Relaxed structures from a DFT study of an adlayer of NH2 on Rh(111)

They can include metastable forms and reference structures, such as a clean host or a free molecule. Learned potentials proposed many of the starting structures, and made any amorphous part.

A slab (H16N8Rh64), relaxed in rev-vdW-DF2 with the first 32 atoms held:
88
Lattice="10.7803 0 0 -5.3901 9.336 0 0 0 22.5" pbc="T T F"
Rh 0 1.556 6
Rh 2.695 1.556 6
Rh 5.39 1.556 6
Rh 8.085 1.556 6
Rh -1.347 3.89 6
Rh 1.347 3.89 6
Rh 4.043 3.89 6
Rh 6.738 3.89 6
Rh -2.695 6.224 6
Rh 0 6.224 6
Rh 2.695 6.224 6
Rh 5.39 6.224 6
Rh -4.043 8.558 6
Rh -1.348 8.558 6
Rh 1.348 8.558 6
Rh 4.043 8.558 6
Rh 1.347 0.778 8.2
Rh 4.043 0.778 8.2
Rh 6.738 0.778 8.2
Rh 9.433 0.778 8.2
Rh 0 3.112 8.2
Rh 2.695 3.112 8.2
Rh 5.39 3.112 8.2
Rh 8.085 3.112 8.2
Rh -1.347 5.446 8.2
Rh 1.347 5.446 8.2
Rh 4.043 5.446 8.2
Rh 6.738 5.446 8.2
Rh -2.695 7.78 8.2
Rh 0 7.78 8.2
Rh 2.695 7.78 8.2
Rh 5.39 7.78 8.2
Rh 4.037 2.343 10.343
Rh 1.33 2.352 10.349
Rh 4.06 7.017 10.329
Rh 0.019 0.024 10.405
Rh 6.731 2.315 10.351
Rh 9.406 2.34 10.404
Rh 8.077 4.643 10.404
Rh -0.009 4.671 10.438
Rh 2.707 4.672 10.365
Rh 5.375 4.661 10.362
Rh -4.017 7.004 10.399
Rh -1.347 6.992 10.368
Rh 1.348 7.016 10.365
Rh -2.714 9.334 10.36
Rh -0.012 9.315 10.389
Rh 2.697 9.315 10.406
Rh 5.322 1.533 12.465
Rh 8.022 1.516 12.542
Rh 2.689 1.577 12.464
Rh 1.424 3.942 12.539
Rh 6.654 3.86 12.546
Rh 5.384 6.224 12.467
Rh 0.07 6.276 12.539
Rh 2.761 6.268 12.482
Rh -1.429 8.598 12.549
Rh -0.013 1.642 12.555
Rh -2.698 6.149 12.55
Rh 4.12 8.544 12.555
Rh -1.372 3.889 12.856
Rh 4.035 3.91 12.889
Rh -4.047 8.583 12.875
Rh 1.367 8.556 12.857
N 7.461 0.573 14.287
N -0.576 2.591 14.293
N 2.498 3.889 14.301
N 5.571 3.876 14.3
N -2.105 5.225 14.292
N 0.581 7.243 14.288
N 5.209 8.537 14.302
N -2.513 8.575 14.299
H 10.626 0.039 14.893
H 2.888 0.08 14.884
H 8.177 0.131 14.875
H 6.713 0.956 14.874
H 9.462 2.184 14.871
H 0.132 3.045 14.877
H 2.494 3.033 14.869
H 5.531 3.048 14.904
H 2.526 4.71 14.915
H 5.577 4.725 14.878
H 7.97 4.781 14.887
H -1.355 5.635 14.858
H 1.311 6.849 14.89
H -2.541 7.732 14.883
H -0.139 7.699 14.861
H 5.209 7.691 14.88

A slab (H16N8Rh64), relaxed in rev-vdW-DF2 with the first 32 atoms held:
88
Lattice="10.7803 0 0 -5.3901 9.336 0 0 0 22.5" pbc="T T F"
Rh 0 1.556 6
Rh 2.695 1.556 6
Rh 5.39 1.556 6
Rh 8.085 1.556 6
Rh -1.347 3.89 6
Rh 1.347 3.89 6
Rh 4.043 3.89 6
Rh 6.738 3.89 6
Rh -2.695 6.224 6
Rh 0 6.224 6
Rh 2.695 6.224 6
Rh 5.39 6.224 6
Rh -4.043 8.558 6
Rh -1.348 8.558 6
Rh 1.348 8.558 6
Rh 4.043 8.558 6
Rh 1.347 0.778 8.2
Rh 4.043 0.778 8.2
Rh 6.738 0.778 8.2
Rh 9.433 0.778 8.2
Rh 0 3.112 8.2
Rh 2.695 3.112 8.2
Rh 5.39 3.112 8.2
Rh 8.085 3.112 8.2
Rh -1.347 5.446 8.2
Rh 1.347 5.446 8.2
Rh 4.043 5.446 8.2
Rh 6.738 5.446 8.2
Rh -2.695 7.78 8.2
Rh 0 7.78 8.2
Rh 2.695 7.78 8.2
Rh 5.39 7.78 8.2
Rh 4.037 2.324 10.329
Rh 8.083 0.007 10.364
Rh -1.319 2.328 10.387
Rh 1.363 2.347 10.435
Rh 6.732 2.322 10.359
Rh -2.679 4.654 10.387
Rh 0.008 4.679 10.39
Rh 2.686 4.66 10.356
Rh 5.414 4.662 10.383
Rh -4.048 7.013 10.373
Rh -1.363 6.99 10.363
Rh 1.357 6.998 10.372
Rh 4.058 6.985 10.404
Rh -2.687 9.329 10.395
Rh 0.009 9.317 10.384
Rh 5.378 9.332 10.368
Rh -1.295 3.904 12.536
Rh 4.045 3.891 12.466
Rh 2.734 6.17 12.521
Rh 0.023 1.504 12.571
Rh 5.328 1.546 12.559
Rh 2.768 1.571 12.582
Rh 8.051 1.609 12.565
Rh 6.737 3.815 12.56
Rh -2.775 6.227 12.576
Rh 5.416 6.207 12.629
Rh -0.065 6.281 12.566
Rh -1.341 8.49 12.566
Rh -4.089 8.605 12.57
Rh 1.402 8.587 12.566
Rh 3.971 8.553 12.573
Rh 1.349 3.932 12.937
N 0.683 0.392 14.224
N 4.063 1.537 14.227
N 7.406 2.715 14.222
N 6.739 6.194 14.237
N -0.66 7.408 14.235
N 2.685 8.551 14.223
N -0.238 3.771 14.291
N 2.262 5.242 14.292
H 8.086 0.059 14.804
H 4.073 0.695 14.813
H 1.414 0.818 14.804
H 6.672 2.295 14.8
H 4.057 2.38 14.812
H -0.269 2.894 14.821
H 8.13 3.148 14.802
H 3.051 4.87 14.831
H 6.735 5.35 14.815
H -1.399 7.013 14.825
H 6.71 7.036 14.82
H 2.73 7.707 14.801
H 0.069 7.848 14.807
H 5.342 9.307 14.806
H -0.265 4.573 14.931
H 1.576 5.664 14.93

A slab (H20N10Rh64), relaxed in rev-vdW-DF2 with the first 32 atoms held:
94
Lattice="10.7803 0 0 -5.3901 9.336 0 0 0 22.5" pbc="T T F"
Rh 0 1.556 6
Rh 2.695 1.556 6
Rh 5.39 1.556 6
Rh 8.085 1.556 6
Rh -1.347 3.89 6
Rh 1.347 3.89 6
Rh 4.043 3.89 6
Rh 6.738 3.89 6
Rh -2.695 6.224 6
Rh 0 6.224 6
Rh 2.695 6.224 6
Rh 5.39 6.224 6
Rh -4.043 8.558 6
Rh -1.348 8.558 6
Rh 1.348 8.558 6
Rh 4.043 8.558 6
Rh 1.347 0.778 8.2
Rh 4.043 0.778 8.2
Rh 6.738 0.778 8.2
Rh 9.433 0.778 8.2
Rh 0 3.112 8.2
Rh 2.695 3.112 8.2
Rh 5.39 3.112 8.2
Rh 8.085 3.112 8.2
Rh -1.347 5.446 8.2
Rh 1.347 5.446 8.2
Rh 4.043 5.446 8.2
Rh 6.738 5.446 8.2
Rh -2.695 7.78 8.2
Rh 0 7.78 8.2
Rh 2.695 7.78 8.2
Rh 5.39 7.78 8.2
Rh 5.386 0.025 10.346
Rh 1.335 2.346 10.328
Rh 2.698 4.674 10.335
Rh 1.312 7.005 10.337
Rh -2.701 9.329 10.318
Rh 5.376 9.324 10.346
Rh -1.342 2.345 10.399
Rh 4.038 2.329 10.395
Rh 6.739 2.331 10.45
Rh -0.006 4.675 10.429
Rh 5.395 4.66 10.42
Rh -1.364 6.982 10.436
Rh 4.026 7.006 10.376
Rh 6.743 6.975 10.368
Rh 2.708 9.33 10.353
Rh 8.085 4.648 10.451
Rh -4.029 8.534 12.435
Rh 1.342 8.584 12.424
Rh 2.604 1.533 12.514
Rh 0.042 1.557 12.535
Rh 3.986 3.918 12.541
Rh 2.628 6.266 12.504
Rh 5.307 6.271 12.52
Rh -1.367 8.613 12.493
Rh 8.15 1.494 12.55
Rh -1.292 3.821 12.623
Rh 1.405 3.9 12.58
Rh 5.364 1.509 12.802
Rh 6.702 3.834 12.76
Rh -2.671 6.253 12.791
Rh 0.03 6.301 12.794
Rh 4.036 8.542 12.854
N 1.296 1.34 14.193
N 2.826 3.836 14.242
N 7.139 5.181 14.227
N 4.524 0.25 14.252
N 8.688 0.518 14.303
N 6.058 2.676 14.306
N 1.516 6.383 14.261
N -1.321 6.484 14.284
N 4.796 7.236 14.291
H 1.255 0.452 14.707
N -1.217 3.753 14.703
H 6.34 5.571 14.735
H 3.794 0.692 14.822
H 2.95 2.985 14.799
H 2.973 4.659 14.835
H 1.484 7.266 14.784
H -1.327 7.368 14.801
H 7.964 0.099 14.899
H 9.46 0.857 14.889
H 1.227 2.125 14.851
H 6.805 2.265 14.877
H 5.349 3.113 14.908
H 7.838 4.757 14.865
H -1.318 5.643 14.894
H 1.374 5.6 14.911
H 4.039 6.879 14.884
H 5.547 7.623 14.874
H -0.135 9.203 14.864
H -1.61 2.856 15.013
H -0.224 3.711 14.975

A slab (H20N10Rh64), relaxed in rev-vdW-DF2 with the first 32 atoms held:
94
Lattice="10.7803 0 0 -5.3901 9.336 0 0 0 22.5" pbc="T T F"
Rh 0 1.556 6
Rh 2.695 1.556 6
Rh 5.39 1.556 6
Rh 8.085 1.556 6
Rh -1.347 3.89 6
Rh 1.347 3.89 6
Rh 4.043 3.89 6
Rh 6.738 3.89 6
Rh -2.695 6.224 6
Rh 0 6.224 6
Rh 2.695 6.224 6
Rh 5.39 6.224 6
Rh -4.043 8.558 6
Rh -1.348 8.558 6
Rh 1.348 8.558 6
Rh 4.043 8.558 6
Rh 1.347 0.778 8.2
Rh 4.043 0.778 8.2
Rh 6.738 0.778 8.2
Rh 9.433 0.778 8.2
Rh 0 3.112 8.2
Rh 2.695 3.112 8.2
Rh 5.39 3.112 8.2
Rh 8.085 3.112 8.2
Rh -1.347 5.446 8.2
Rh 1.347 5.446 8.2
Rh 4.043 5.446 8.2
Rh 6.738 5.446 8.2
Rh -2.695 7.78 8.2
Rh 0 7.78 8.2
Rh 2.695 7.78 8.2
Rh 5.39 7.78 8.2
Rh 5.389 0.03 10.34
Rh 8.104 0.006 10.348
Rh 1.342 2.342 10.329
Rh 2.704 4.678 10.333
Rh 1.32 7.008 10.312
Rh -2.696 9.331 10.33
Rh -1.335 2.342 10.4
Rh 4.042 2.334 10.395
Rh 6.748 2.336 10.442
Rh -0.006 4.667 10.407
Rh 5.401 4.664 10.434
Rh -1.372 6.981 10.431
Rh 4.028 7.011 10.384
Rh 6.724 6.981 10.36
Rh 5.388 9.319 10.388
Rh -2.689 4.66 10.47
Rh 1.35 8.575 12.416
Rh 2.622 1.541 12.525
Rh 8.159 1.506 12.547
Rh 0.056 1.554 12.539
Rh 3.989 3.927 12.54
Rh 2.594 6.278 12.52
Rh -4.015 8.519 12.494
Rh -1.283 8.579 12.481
Rh -1.253 3.871 12.63
Rh 1.41 3.911 12.562
Rh 0.024 6.255 12.589
Rh 5.276 6.254 12.559
Rh 5.384 1.515 12.791
Rh 6.727 3.847 12.759
Rh -2.685 6.251 12.825
Rh 4.016 8.543 12.858
N 4.607 0.233 14.245
N 1.307 1.428 14.205
N 2.824 3.891 14.236
N 1.309 6.38 14.228
N -3.2 7.718 14.223
N 8.677 0.535 14.296
N 6.039 2.702 14.292
N 7.379 5.032 14.252
N 4.647 7.192 14.311
N -1.121 3.788 14.699
H -2.398 8.164 14.678
H 1.268 0.565 14.755
H 3.888 0.7 14.813
H 1.223 2.253 14.808
H 2.939 3.052 14.813
H -2.619 4.537 14.781
H 2.942 4.727 14.816
H 6.622 5.4 14.842
H 3.843 6.817 14.823
H 1.256 7.253 14.762
H 7.939 0.127 14.881
H 9.424 0.896 14.9
H 6.798 2.329 14.872
H 5.316 3.134 14.879
H 1.247 5.584 14.873
H -3.765 7.255 14.944
H -0.055 9.193 14.862
H -0.834 2.854 15.01
H -0.387 4.43 15.02
H 5.274 7.659 14.975

A slab (H20N10Rh64), relaxed in rev-vdW-DF2 with the first 32 atoms held:
94
Lattice="10.7803 0 0 -5.3901 9.336 0 0 0 22.5" pbc="T T F"
Rh 0 1.556 6
Rh 2.695 1.556 6
Rh 5.39 1.556 6
Rh 8.085 1.556 6
Rh -1.347 3.89 6
Rh 1.347 3.89 6
Rh 4.043 3.89 6
Rh 6.738 3.89 6
Rh -2.695 6.224 6
Rh 0 6.224 6
Rh 2.695 6.224 6
Rh 5.39 6.224 6
Rh -4.043 8.558 6
Rh -1.348 8.558 6
Rh 1.348 8.558 6
Rh 4.043 8.558 6
Rh 1.347 0.778 8.2
Rh 4.043 0.778 8.2
Rh 6.738 0.778 8.2
Rh 9.433 0.778 8.2
Rh 0 3.112 8.2
Rh 2.695 3.112 8.2
Rh 5.39 3.112 8.2
Rh 8.085 3.112 8.2
Rh -1.347 5.446 8.2
Rh 1.347 5.446 8.2
Rh 4.043 5.446 8.2
Rh 6.738 5.446 8.2
Rh -2.695 7.78 8.2
Rh 0 7.78 8.2
Rh 2.695 7.78 8.2
Rh 5.39 7.78 8.2
Rh 1.338 2.343 10.329
Rh 2.704 4.679 10.336
Rh 1.322 7.015 10.315
Rh 6.731 6.984 10.347
Rh -2.698 9.33 10.335
Rh 5.376 9.329 10.337
Rh 5.361 0.019 10.404
Rh 8.091 0.002 10.357
Rh -1.345 2.344 10.395
Rh 4.034 2.328 10.396
Rh 6.739 2.33 10.442
Rh -0.004 4.665 10.402
Rh 5.394 4.666 10.425
Rh -1.358 7 10.43
Rh 4.023 7.015 10.386
Rh -2.691 4.661 10.453
Rh -4.059 8.537 12.415
Rh 1.346 8.57 12.44
Rh 2.61 1.527 12.529
Rh 8.159 1.505 12.544
Rh 0.046 1.554 12.533
Rh 3.984 3.928 12.543
Rh 0.049 6.224 12.546
Rh 2.61 6.281 12.541
Rh 5.286 6.272 12.542
Rh -1.267 3.85 12.63
Rh 1.407 3.9 12.563
Rh 6.73 3.89 12.74
Rh -2.696 6.209 12.746
Rh 5.403 1.557 12.756
Rh -1.336 8.532 12.755
Rh 4.024 8.546 12.875
N 1.282 1.381 14.205
N 2.809 3.872 14.234
N 7.283 5.121 14.235
N 1.298 6.364 14.23
N 4.622 0.434 14.264
N 8.675 0.537 14.308
N 6.076 2.727 14.266
N 4.788 7.231 14.31
N -2.016 7.365 14.267
H 1.196 0.512 14.744
N -1.18 3.836 14.704
H 3.848 0.841 14.805
H 1.182 2.19 14.829
H 6.839 2.34 14.832
H 2.912 3.034 14.815
H 2.923 4.71 14.813
H 8.072 4.68 14.787
H 6.53 5.537 14.793
H -1.296 6.897 14.831
H 1.264 7.247 14.754
H 5.318 0.038 14.907
H 7.943 0.122 14.896
H 9.437 0.876 14.907
H 5.359 3.151 14.866
H 1.254 5.577 14.887
H 4.032 6.867 14.9
H 5.521 7.631 14.907
H -2.72 7.784 14.884
H -1.164 2.862 15.029
H -0.282 4.233 15.006

A slab (H20N10Rh64), relaxed in rev-vdW-DF2 with the first 32 atoms held:
94
Lattice="10.7803 0 0 -5.3901 9.336 0 0 0 22.5" pbc="T T F"
Rh 0 1.556 6
Rh 2.695 1.556 6
Rh 5.39 1.556 6
Rh 8.085 1.556 6
Rh -1.347 3.89 6
Rh 1.347 3.89 6
Rh 4.043 3.89 6
Rh 6.738 3.89 6
Rh -2.695 6.224 6
Rh 0 6.224 6
Rh 2.695 6.224 6
Rh 5.39 6.224 6
Rh -4.043 8.558 6
Rh -1.348 8.558 6
Rh 1.348 8.558 6
Rh 4.043 8.558 6
Rh 1.347 0.778 8.2
Rh 4.043 0.778 8.2
Rh 6.738 0.778 8.2
Rh 9.433 0.778 8.2
Rh 0 3.112 8.2
Rh 2.695 3.112 8.2
Rh 5.39 3.112 8.2
Rh 8.085 3.112 8.2
Rh -1.347 5.446 8.2
Rh 1.347 5.446 8.2
Rh 4.043 5.446 8.2
Rh 6.738 5.446 8.2
Rh -2.695 7.78 8.2
Rh 0 7.78 8.2
Rh 2.695 7.78 8.2
Rh 5.39 7.78 8.2
Rh -0.019 4.687 10.309
Rh 2.689 4.655 10.325
Rh 5.386 4.653 10.33
Rh -4.044 7.014 10.331
Rh 4.036 7.014 10.334
Rh 2.68 0 10.415
Rh 8.092 0.004 10.387
Rh 10.762 0.009 10.386
Rh -1.344 2.332 10.35
Rh 1.327 2.339 10.395
Rh 4.038 2.324 10.422
Rh 6.731 2.327 10.444
Rh 8.053 4.68 10.396
Rh -1.362 7.018 10.435
Rh 1.346 7.001 10.377
Rh -0.002 9.332 10.452
Rh -1.342 3.913 12.421
Rh 5.401 6.214 12.395
Rh 2.628 1.624 12.543
Rh 8.184 1.567 12.547
Rh 1.284 3.962 12.54
Rh 2.752 6.153 12.521
Rh 1.424 8.512 12.541
Rh -4.13 8.561 12.537
Rh 3.999 3.923 12.55
Rh 0.033 6.188 12.554
Rh 6.758 3.87 12.74
Rh -2.67 6.232 12.746
Rh 5.415 1.539 12.751
Rh -1.312 8.55 12.756
Rh 0.022 1.663 12.88
Rh 4.035 8.497 12.857
N 0.574 5.069 14.243
N 3.513 5.091 14.217
N 4.693 0.409 14.278
N 1.582 1.687 14.309
N 9.265 1.768 14.322
N 6.025 2.75 14.264
N 7.36 5.088 14.254
N -2.028 7.399 14.273
N 5.565 8.337 14.299
N 2.485 8.411 14.294
H 3.965 0.853 14.849
H -1.524 2.669 14.815
H 5.28 3.179 14.826
H -0.193 4.646 14.778
H 4.273 5.516 14.759
H 6.617 5.492 14.838
H 5.57 7.443 14.803
H 2.494 7.545 14.84
H 1.638 0.875 14.936
H 6.749 2.344 14.868
H 1.583 2.551 14.859
H 2.855 4.633 14.858
H -2.703 4.689 14.874
H 1.214 5.545 14.889
H -1.299 6.976 14.859
H -2.771 7.808 14.852
H 2.433 9.221 14.923
H 0.019 9.313 14.872
H 9.349 1.021 15.024
H 5.483 9.094 14.991

A slab (H24N12Rh64), relaxed in rev-vdW-DF2 with the first 32 atoms held:
100
Lattice="10.7803 0 0 -5.3901 9.336 0 0 0 22.5" pbc="T T F"
Rh 0 1.556 6
Rh 2.695 1.556 6
Rh 5.39 1.556 6
Rh 8.085 1.556 6
Rh -1.347 3.89 6
Rh 1.347 3.89 6
Rh 4.043 3.89 6
Rh 6.738 3.89 6
Rh -2.695 6.224 6
Rh 0 6.224 6
Rh 2.695 6.224 6
Rh 5.39 6.224 6
Rh -4.043 8.558 6
Rh -1.348 8.558 6
Rh 1.348 8.558 6
Rh 4.043 8.558 6
Rh 1.347 0.778 8.2
Rh 4.043 0.778 8.2
Rh 6.738 0.778 8.2
Rh 9.433 0.778 8.2
Rh 0 3.112 8.2
Rh 2.695 3.112 8.2
Rh 5.39 3.112 8.2
Rh 8.085 3.112 8.2
Rh -1.347 5.446 8.2
Rh 1.347 5.446 8.2
Rh 4.043 5.446 8.2
Rh 6.738 5.446 8.2
Rh -2.695 7.78 8.2
Rh 0 7.78 8.2
Rh 2.695 7.78 8.2
Rh 5.39 7.78 8.2
Rh -0.005 0.031 10.326
Rh 8.063 0.01 10.33
Rh 1.347 2.33 10.348
Rh -0.028 4.682 10.338
Rh 2.688 4.7 10.323
Rh 2.707 0.017 10.399
Rh 5.382 0.013 10.423
Rh 6.734 2.344 10.446
Rh 9.41 2.326 10.374
Rh 4.054 2.351 10.397
Rh 5.404 4.688 10.393
Rh 8.075 4.676 10.436
Rh -4.03 7.014 10.399
Rh -1.355 7.013 10.435
Rh 1.326 6.996 10.372
Rh 4.04 6.997 10.353
Rh 1.346 3.908 12.398
Rh 4.036 8.574 12.4
Rh -1.298 3.811 12.508
Rh 3.956 3.973 12.478
Rh 1.402 8.497 12.483
Rh -4.13 8.617 12.493
Rh 8.086 1.484 12.636
Rh 2.688 1.644 12.614
Rh 0.002 6.135 12.623
Rh 5.374 6.309 12.616
Rh 6.751 3.881 12.748
Rh -1.342 8.55 12.723
Rh 5.385 1.532 12.759
Rh 0.019 1.556 12.759
Rh -2.692 6.203 12.778
Rh 2.682 6.234 12.841
N 0.561 0.189 14.199
N 4.846 0.266 14.246
N -0.507 2.947 14.214
N 5.783 2.888 14.225
N 3.309 4.839 14.231
N -2.198 7.529 14.235
N 2.105 7.676 14.223
N 7.536 4.945 14.268
N 8.196 1.198 14.701
N 2.656 1.845 14.691
H 5.04 3.425 14.683
H 0.237 3.471 14.685
N 0.02 5.97 14.71
N 5.352 6.548 14.688
H 2.826 8.197 14.736
H 5.123 9.223 14.727
H 1.298 0.562 14.824
H 2.584 4.35 14.765
H -2.498 4.475 14.79
H -2.917 8.04 14.757
H 0.182 9.097 14.764
H 4.097 0.615 14.868
H -1.018 2.364 14.89
H 6.405 2.481 14.93
H 4.042 5.232 14.85
H 6.79 5.314 14.885
H -1.449 7.177 14.858
H 1.377 7.303 14.857
H 7.41 0.622 15.022
H 1.824 2.373 14.986
H 3.441 2.429 15
H -0.727 5.332 15.01
H 0.881 5.493 15.012
H 4.508 7.072 14.957
H 6.112 7.184 14.955
H 8.069 2.091 15.2

A slab (H24N12Rh64), relaxed in rev-vdW-DF2 with the first 32 atoms held:
100
Lattice="10.7803 0 0 -5.3901 9.336 0 0 0 22.5" pbc="T T F"
Rh 0 1.556 6
Rh 2.695 1.556 6
Rh 5.39 1.556 6
Rh 8.085 1.556 6
Rh -1.347 3.89 6
Rh 1.347 3.89 6
Rh 4.043 3.89 6
Rh 6.738 3.89 6
Rh -2.695 6.224 6
Rh 0 6.224 6
Rh 2.695 6.224 6
Rh 5.39 6.224 6
Rh -4.043 8.558 6
Rh -1.348 8.558 6
Rh 1.348 8.558 6
Rh 4.043 8.558 6
Rh 1.347 0.778 8.2
Rh 4.043 0.778 8.2
Rh 6.738 0.778 8.2
Rh 9.433 0.778 8.2
Rh 0 3.112 8.2
Rh 2.695 3.112 8.2
Rh 5.39 3.112 8.2
Rh 8.085 3.112 8.2
Rh -1.347 5.446 8.2
Rh 1.347 5.446 8.2
Rh 4.043 5.446 8.2
Rh 6.738 5.446 8.2
Rh -2.695 7.78 8.2
Rh 0 7.78 8.2
Rh 2.695 7.78 8.2
Rh 5.39 7.78 8.2
Rh -0.008 0.024 10.324
Rh 8.064 0.008 10.359
Rh -1.347 2.332 10.396
Rh 1.355 2.321 10.372
Rh 4.043 2.344 10.371
Rh 6.746 2.349 10.364
Rh -0.008 4.669 10.375
Rh 2.7 4.666 10.44
Rh 5.389 4.677 10.419
Rh 8.064 4.688 10.376
Rh -1.333 7.009 10.368
Rh 1.353 6.991 10.414
Rh 4.026 6.986 10.363
Rh 6.716 7.018 10.363
Rh -2.677 9.335 10.389
Rh 0.002 9.315 10.385
Rh 5.394 1.537 12.413
Rh 4.045 8.599 12.4
Rh 1.279 3.83 12.503
Rh -1.399 3.926 12.501
Rh -2.712 6.306 12.495
Rh -4.116 8.594 12.482
Rh 8.077 1.502 12.632
Rh 2.768 1.554 12.618
Rh 0 6.156 12.602
Rh 5.413 6.288 12.615
Rh 6.818 3.928 12.728
Rh 2.693 6.153 12.75
Rh 1.357 8.562 12.73
Rh 0.005 1.544 12.818
Rh 4.068 3.869 12.753
Rh -1.362 8.549 12.77
N 0.576 0.118 14.218
N 0.551 2.957 14.222
N 5.491 3.502 14.196
N 8.252 4.057 14.216
N -2.35 7.403 14.205
N 2.412 7.59 14.184
N 0.015 8.893 14.232
N 3.139 4.863 14.257
H 3.213 8.077 14.605
N 8.095 1.42 14.703
N 2.898 1.546 14.698
H 5.681 2.628 14.702
N 0.032 6.062 14.689
N 5.456 6.269 14.699
H -3.121 7.869 14.692
H 5.407 0.44 14.755
H 1.271 0.584 14.832
H 1.27 2.502 14.821
H 8.139 3.181 14.785
H -0.206 3.381 14.762
H 2.395 4.37 14.759
H -2.611 4.92 14.762
H 5.238 8.99 14.768
H 5.477 4.309 14.85
H 3.86 5.275 14.883
H -1.632 7.071 14.866
H 1.787 7.277 14.94
H 0.02 8.072 14.87
H 3.37 0.688 15.007
H 9.06 1.245 15.015
H 3.5 2.316 15.014
H -0.69 5.387 14.973
H 0.897 5.591 14.979
H 6.431 6.346 15.01
H 7.545 0.629 15.056
H 4.996 7.096 15.103

A slab (H24N12Rh64), relaxed in rev-vdW-DF2 with the first 32 atoms held:
100
Lattice="10.7803 0 0 -5.3901 9.336 0 0 0 22.5" pbc="T T F"
Rh 0 1.556 6
Rh 2.695 1.556 6
Rh 5.39 1.556 6
Rh 8.085 1.556 6
Rh -1.347 3.89 6
Rh 1.347 3.89 6
Rh 4.043 3.89 6
Rh 6.738 3.89 6
Rh -2.695 6.224 6
Rh 0 6.224 6
Rh 2.695 6.224 6
Rh 5.39 6.224 6
Rh -4.043 8.558 6
Rh -1.348 8.558 6
Rh 1.348 8.558 6
Rh 4.043 8.558 6
Rh 1.347 0.778 8.2
Rh 4.043 0.778 8.2
Rh 6.738 0.778 8.2
Rh 9.433 0.778 8.2
Rh 0 3.112 8.2
Rh 2.695 3.112 8.2
Rh 5.39 3.112 8.2
Rh 8.085 3.112 8.2
Rh -1.347 5.446 8.2
Rh 1.347 5.446 8.2
Rh 4.043 5.446 8.2
Rh 6.738 5.446 8.2
Rh -2.695 7.78 8.2
Rh 0 7.78 8.2
Rh 2.695 7.78 8.2
Rh 5.39 7.78 8.2
Rh -0.002 0.033 10.333
Rh 8.072 0.022 10.34
Rh 1.348 2.33 10.347
Rh 2.688 4.689 10.33
Rh 2.714 0.022 10.395
Rh 5.387 0.013 10.436
Rh 4.056 2.343 10.403
Rh 6.731 2.344 10.432
Rh 9.424 2.344 10.417
Rh -0.03 4.671 10.357
Rh 5.407 4.67 10.391
Rh 8.077 4.672 10.434
Rh -4.043 7.009 10.367
Rh -1.331 7.019 10.377
Rh 1.337 6.997 10.369
Rh 4.039 6.988 10.357
Rh 1.34 3.889 12.399
Rh 4.046 8.557 12.403
Rh 3.967 3.971 12.484
Rh -2.687 6.301 12.494
Rh 1.416 8.501 12.498
Rh -4.107 8.58 12.479
Rh 8.091 1.469 12.609
Rh 2.694 1.633 12.623
Rh 0.017 6.143 12.613
Rh 5.428 6.282 12.629
Rh -1.354 3.873 12.726
Rh 6.725 3.921 12.742
Rh 0.029 1.49 12.776
Rh 5.376 1.494 12.791
Rh 2.686 6.226 12.797
Rh -1.34 8.52 12.758
N 0.618 0.097 14.219
N -0.342 2.891 14.206
N 5.76 2.91 14.225
N 8.088 4.217 14.224
N 3.3 4.869 14.213
N -2.239 7.363 14.212
N 2.143 7.638 14.209
N 4.845 0.225 14.285
N 8.117 1.371 14.7
N 2.675 1.821 14.701
H 0.417 3.416 14.654
H 4.996 3.41 14.688
H -2.683 5.117 14.715
N 0.063 5.941 14.698
N 5.48 6.288 14.699
H -2.971 7.841 14.744
H 2.925 8.04 14.734
H 1.357 0.48 14.836
H 2.589 4.391 14.777
H 4.024 5.404 14.777
H -1.465 7.045 14.821
H 1.418 7.271 14.848
H 5.248 9 14.755
H 0.174 9.051 14.808
H 4.09 0.579 14.9
H -0.995 2.55 14.928
H 6.428 2.555 14.923
H 8.086 3.405 14.871
H 7.333 0.78 15.003
H 8.942 0.829 14.991
H 1.839 2.317 15.031
H 3.452 2.415 15.012
H -0.644 5.255 14.988
H 0.949 5.502 14.983
H 6.193 5.621 15.015
H 5.786 7.194 15.068
